Relaxed structures from a DFT study of the gas-phase reaction Al(CH3CH(CH3)O)(CH3)2 + Si(NH2)(OSiH3)3 → Al(CH3)2(NH2) + Si(OSiH3)3(OCH(CH3)2); second reactant: a molecular model of an amino group on oxide, surface modeled: silicon oxynitride

They can include metastable forms and fragments. Learned potentials proposed many of the starting structures.

A free molecule (1 Al, 2 C, 8 H and 1 N atoms, singlet), relaxed in ωB97X-D3(BJ):
12
pbc="F F F"
Al 0.048 0.171 0.049
C -1.53 -0.626 0.876
H -1.274 -1.562 1.404
H -2.018 0.042 1.604
H -2.284 -0.897 0.116
C 1.134 -0.757 -1.282
H 0.53 -1.039 -2.162
H 1.982 -0.152 -1.642
H 1.546 -1.697 -0.875
N 0.52 1.815 0.532
H 0.033 2.381 1.211
H 1.313 2.32 0.168

An intermediate (1 Al, 5 C, 24 H, 1 N, 4 O and 4 Si atoms, singlet), relaxed in ωB97X-D3(BJ):
39
pbc="F F F"
Al -0.581 2.05 0.899
C -0.3 2.316 2.816
H -1.116 2.915 3.259
H 0.638 2.85 3.042
H -0.273 1.358 3.364
C -0.368 3.48 -0.421
H -0.584 3.131 -1.446
H -1.058 4.317 -0.214
H 0.647 3.912 -0.431
C 1.883 0.63 -1.494
H 1.258 -0.014 -2.13
H 1.63 1.681 -1.7
H 2.936 0.461 -1.767
C 1.664 0.311 -0.025
H 1.915 -0.738 0.178
C 2.465 1.201 0.912
H 3.54 1.058 0.727
H 2.257 0.957 1.963
H 2.236 2.266 0.743
O 0.258 0.471 0.291
N -2.091 0.93 0.537
H -2.703 1.234 -0.212
H -2.668 0.674 1.329
Si -1.076 -0.613 -0.052
O -0.036 -1.875 -0.529
Si 0.934 -3.057 -1.051
H 2.017 -2.496 -1.906
H 1.576 -3.741 0.104
H 0.18 -4.062 -1.843
O -1.727 -1.452 1.221
Si -1.265 -2.908 1.83
H 0.133 -2.856 2.329
H -2.171 -3.203 2.97
H -1.386 -4.001 0.832
O -1.821 -0.471 -1.527
Si -1.743 -1.462 -2.835
H -0.361 -1.547 -3.381
H -2.624 -0.876 -3.877
H -2.216 -2.829 -2.503
